Relaxed surfaces of Ru2B (P63/mmc)

Miller indices refer to the conventional cell with roughly a = 2.8 Å, c = 10.1 Å. A slab's termination, or an adsorbate's site, needn't be the most stable one. Unless it was free, the lattice is the bulk crystal's, which may come from another functional.

A (0001) slab (4 B and 8 Ru atoms), relaxed in r2SCAN:
12
Lattice="2.8172 0 0 -1.4086 2.4397 0 0 0 31.989" pbc="T T F"
Ru 1.409 0.813 7.273
B 0 1.626 8.577
Ru 1.409 0.813 10.022
Ru 0 1.626 12.124
B 1.409 0.813 13.531
Ru 0 1.626 14.926
Ru 1.409 0.813 17.063
B 0 1.626 18.458
Ru 1.409 0.813 19.865
Ru 0 1.626 21.967
B 1.409 0.813 23.412
Ru 0 1.626 24.716

A (10-10) slab (10 B and 20 Ru atoms), relaxed in r2SCAN:
30
Lattice="2.8172 0 0 0 9.8485 0 0 0 24.9922" pbc="T T F"
Ru 1.409 1.029 7.327
Ru 1.409 3.895 7.327
B 1.409 7.386 7.365
B 0 2.462 7.882
Ru 0 6.021 8.046
Ru 0 8.752 8.046
Ru 0 1.059 9.628
Ru 0 3.865 9.628
B 0 7.386 9.676
B 1.409 2.462 10.444
Ru 1.409 5.987 10.48
Ru 1.409 8.785 10.48
Ru 1.409 1.064 12.083
Ru 1.409 3.86 12.083
B 1.409 7.386 12.114
B 0 2.462 12.878
Ru 0 5.989 12.91
Ru 0 8.784 12.91
Ru 0 1.063 14.513
Ru 0 3.861 14.513
B 0 7.386 14.548
B 1.409 2.462 15.316
Ru 1.409 5.983 15.364
Ru 1.409 8.79 15.364
Ru 1.409 1.097 16.946
Ru 1.409 3.828 16.946
B 1.409 7.386 17.11
B 0 2.462 17.627
Ru 0 5.953 17.665
Ru 0 8.819 17.665

A (10-11) slab (10 B and 20 Ru atoms), relaxed in r2SCAN:
30
Lattice="2.8172 0 0 1.4086 10.1462 0 0 0 25.8661" pbc="T T F"
B 1.409 6.821 7.459
Ru 2.817 5.385 7.755
Ru 2.817 0.182 8.169
Ru 2.817 8.111 8.341
Ru 2.817 2.95 8.772
B 1.409 1.44 9.039
B 2.817 6.34 9.577
Ru 1.409 4.809 10.084
Ru 2.817 9.803 10.414
Ru 1.409 7.538 10.703
Ru 1.409 2.363 11.073
B 2.817 0.817 11.535
B 1.409 5.796 11.977
Ru 2.817 4.24 12.417
Ru 1.409 9.22 12.792
Ru 2.817 6.965 13.074
Ru 2.817 1.799 13.449
B 1.409 0.243 13.889
B 2.817 5.223 14.331
Ru 1.409 3.677 14.793
Ru 2.817 8.647 15.163
Ru 1.409 6.383 15.452
Ru 1.409 1.231 15.782
B 1.409 9.846 16.289
B 1.409 4.6 16.827
Ru 2.817 3.09 17.094
Ru 1.409 8.075 17.526
Ru 2.817 5.857 17.697
Ru 2.817 0.654 18.111
B 2.817 9.365 18.407

A (20-21) slab (18 B and 36 Ru atoms), relaxed in r2SCAN:
54
Lattice="2.8172 0 0 1.4086 19.8475 0 0 0 25.5173" pbc="T T F"
B 1.409 7.09 7.49
Ru 1.409 10.658 7.764
Ru 2.817 5.699 7.95
Ru 1.409 13.522 8.096
Ru 2.817 8.479 8.203
B 2.817 12.033 8.475
B 1.409 16.991 8.573
Ru 2.817 0.623 8.952
Ru 2.817 15.547 9.079
Ru 2.817 3.421 9.246
Ru 2.817 18.266 9.409
B 2.817 6.883 9.643
B 1.409 1.948 9.701
Ru 2.817 10.424 10.045
Ru 1.409 5.422 10.327
Ru 2.817 13.209 10.377
Ru 1.409 8.206 10.614
B 2.817 16.701 10.865
B 1.409 11.715 11.02
Ru 1.409 0.346 11.263
Ru 1.409 15.213 11.496
Ru 1.409 3.117 11.606
Ru 1.409 17.987 11.837
B 1.409 6.632 12.089
B 2.817 1.637 12.228
Ru 1.409 10.126 12.478
Ru 2.817 5.14 12.708
Ru 1.409 12.908 12.809
Ru 2.817 7.922 13.04
B 1.409 16.411 13.289
B 2.817 11.417 13.429
Ru 2.817 0.061 13.68
Ru 2.817 14.931 13.911
Ru 2.817 2.835 14.021
Ru 2.817 17.702 14.254
B 2.817 6.333 14.497
B 1.409 1.348 14.653
Ru 2.817 9.843 14.903
Ru 1.409 4.839 15.14
Ru 2.817 12.626 15.19
Ru 1.409 7.624 15.472
B 2.817 16.1 15.816
B 1.409 11.165 15.875
Ru 2.817 19.629 16.109
Ru 1.409 14.627 16.271
Ru 1.409 2.501 16.438
Ru 1.409 17.425 16.565
B 2.817 1.058 16.945
B 1.409 6.015 17.042
Ru 1.409 9.569 17.314
Ru 2.817 4.526 17.421
Ru 1.409 12.349 17.567
Ru 2.817 7.39 17.754
B 2.817 10.958 18.028
